Relaxed surfaces of LaTh2Mn3C6 (Amm2)

Miller indices refer to the conventional cell with roughly a = 3.9 Å, b = 13.7 Å, c = 6.2 Å. A slab's termination, or an adsorbate's site, needn't be the most stable one. Unless it was free, the lattice is the bulk crystal's, which may come from another functional.

A (131) slab (24 C, 4 La, 12 Mn and 8 Th atoms, net moment 33.2 μB), relaxed in r2SCAN with the first 24 atoms held:
48
Lattice="7.3116 0 0 -0.4475 8.6284 0 0 0 25.0577" pbc="T T F"
Mn 5.262 2.122 10.534
Mn 2.69 4.983 10.535
Mn 0.104 7.877 10.548
La 2.074 1.948 10.779
Th 6.781 4.827 10.767
Th 4.195 7.71 10.772
C 6.854 0.944 10.954
C 4.312 3.815 10.986
C 1.71 6.67 10.958
C 6.854 2.115 11.784
C 4.297 4.996 11.81
C 1.726 7.839 11.799
Mn 3.123 0.198 13.247
Mn 0.551 3.06 13.249
Mn 5.277 5.954 13.262
La 7.247 0.024 13.493
Th 4.642 2.904 13.481
Th 2.056 5.786 13.486
C 2.173 1.892 13.699
C 6.883 4.747 13.672
C 4.267 7.649 13.668
C 4.715 0.191 14.497
C 2.158 3.072 14.524
C 6.898 5.916 14.513
Mn 2.606 1.126 7.823
Mn 0.059 4.05 7.795
Mn 4.802 6.911 7.808
La 4.153 3.816 8.092
Th 6.8 0.946 8.259
C 1.57 2.828 8.294
C 6.368 5.726 8.299
Th 1.581 6.713 8.254
C 3.763 8.576 8.292
C 4.321 1.158 9.071
C 1.699 4.052 9.056
C 6.43 6.939 9.096
Mn 5.777 1.213 15.841
Mn 0.598 6.974 15.842
Mn 3.186 4.104 15.871
Th 2.67 0.955 16.2
C 4.846 2.882 16.236
Th 0.077 3.839 16.189
C 0.159 0.044 16.267
C 2.253 5.784 16.265
La 4.83 6.74 16.337
C 0.248 1.365 16.592
C 4.959 4.184 16.629
C 2.342 7.098 16.628

A (100) slab (18 C, 3 La, 9 Mn and 6 Th atoms, net moment 26.5 μB), relaxed in r2SCAN with the first 12 atoms held:
36
Lattice="6.1499 0 0 3.0749 7.0395 0 0 0 25.5264" pbc="T T F"
Mn 2.441 0 11.775
C 4.334 0.717 11.775
C 1.312 1.643 11.775
Mn 5.534 2.335 11.775
C 7.444 3.083 11.775
C 4.369 3.956 11.775
Mn 2.459 4.704 11.775
C 4.387 5.396 11.775
C 7.409 6.322 11.775
La 6.073 0 13.752
Th 2.976 2.343 13.752
Th 6.051 4.697 13.752
Mn 2.273 0 7.811
Mn 5.399 2.326 7.773
Mn 2.324 4.713 7.773
C 1.202 1.703 7.932
C 4.277 5.337 7.932
C 4.19 0.671 8.001
C 7.265 6.369 8.001
C 7.273 3.044 8.066
C 4.198 3.995 8.066
La 6.08 0 9.802
Th 2.996 2.348 9.768
Th 6.071 4.692 9.768
Mn 2.507 0 15.744
Mn 5.597 2.335 15.742
Mn 2.522 4.704 15.742
C 4.38 0.73 15.822
C 1.345 1.631 15.793
C 7.475 3.1 15.785
C 4.4 3.94 15.785
C 4.42 5.409 15.793
C 7.455 6.31 15.822
Th 3.093 2.371 17.506
Th 6.167 4.669 17.506
La 6.144 0 17.648

A (111) slab (24 C, 4 La, 12 Mn and 8 Th atoms, net moment 31.1 μB), relaxed in r2SCAN with the first 19 atoms held:
48
Lattice="7.3116 0 0 -2.5864 7.2333 0 0 0 28.3883" pbc="T T F"
Mn 5.724 1.967 11.861
C 4.76 5.088 11.961
Th 2.503 1.91 12.134
C 0.034 1.054 12.716
Mn -1.602 6.547 12.933
C 0.019 2.457 13.038
La 2.521 6.478 13.226
C -0.01 5.614 13.764
Mn 0.999 3.89 14.024
C -0.01 7.01 14.094
Th 5.09 3.818 14.294
C 2.605 2.925 14.857
Mn 3.585 1.202 15.098
C 2.621 4.324 15.198
Th 0.364 1.145 15.372
C 5.207 0.289 15.954
Mn 3.57 5.783 16.17
C 5.192 1.692 16.275
La 0.383 5.713 16.463
Th 1.918 5.26 8.142
C -0.445 4.466 8.601
Mn 0.524 2.773 8.699
C -0.41 5.801 8.897
Th 4.648 2.751 9.102
C 2.112 1.819 9.511
Mn 3.119 0.082 9.651
C 2.199 3.246 9.781
La 4.719 7.18 9.931
C 2.169 6.4 10.45
C 4.739 0.578 10.776
Mn 3.137 4.662 10.818
Th -0.058 4.587 11.205
C 4.768 3.696 11.58
C 5.156 4.827 17.059
Mn 6.167 3.119 17.258
C -2.188 6.204 17.402
Th 3.068 3.016 17.52
C 0.492 2.162 18.075
Mn 1.375 0.433 18.324
C 0.448 3.512 18.451
Th 5.567 0.313 18.647
C 3.105 0.911 19.049
C 0.474 6.756 19.137
Mn 1.373 5.03 19.33
La -1.643 4.942 19.723
C 3.189 5.355 19.948
Mn 1.663 2.416 20.084
C 2.971 4.037 20.091

A (102) slab (30 C, 5 La, 15 Mn and 10 Th atoms, net moment 43.4 μB), relaxed in r2SCAN with the first 24 atoms held:
60
Lattice="8.64 0 0 2.8312 8.1629 0 0 0 26.2971" pbc="T T F"
Mn 5.613 0.226 11.195
Mn 9.418 2.934 11.195
Mn 4.605 5.67 11.181
C 0.901 1.568 12.717
C 2.068 2.412 12.702
C 4.694 4.308 12.675
C 5.863 5.139 12.675
C 8.515 7 12.702
C 9.694 7.826 12.717
La 6.802 2.582 12.834
Th 1.982 5.316 12.817
Th 5.799 8.033 12.817
Mn 8.604 0.051 13.608
Mn 3.803 2.769 13.622
Mn 7.608 5.477 13.622
C 3.873 1.381 15.13
C 5.053 2.206 15.144
C 7.731 4.112 15.144
C 8.897 4.956 15.13
C 2.884 6.851 15.102
C 4.053 7.683 15.102
Th 1.158 2.414 15.244
Th 8.811 7.86 15.244
La 4.992 5.126 15.261
C 3.58 1.904 7.991
C 4.688 2.663 7.986
C 7.419 4.606 7.986
C 8.499 5.405 7.991
La 4.644 5.616 7.993
C 2.573 7.38 7.964
C 3.655 8.15 7.964
Th 5.633 0.197 8.154
Th 9.439 2.905 8.154
Mn 2.593 0.406 8.705
Mn 6.424 3.114 8.69
Mn 10.238 5.846 8.705
C 6.53 1.718 10.18
C 7.708 2.556 10.18
C 1.707 4.427 10.211
C 2.881 5.268 10.229
C 5.55 7.167 10.229
C 6.729 8.001 10.211
La 8.63 0.015 10.493
Th 3.806 2.776 10.463
Th 7.601 5.477 10.463
Mn 1.997 5.321 16.04
Mn 5.789 8.02 16.04
Mn 6.781 2.612 16.052
C 2.117 3.869 17.519
C 3.27 4.656 17.546
C 6.001 6.599 17.546
C 7.122 7.43 17.519
C 6.924 1.206 17.551
C 8.063 2.016 17.551
Th 4.215 2.13 17.636
Th 8.078 4.878 17.636
La 3.252 7.572 17.734
Mn 5.1 4.975 18.348
Mn 1.231 2.291 18.404
Mn 8.903 7.751 18.404
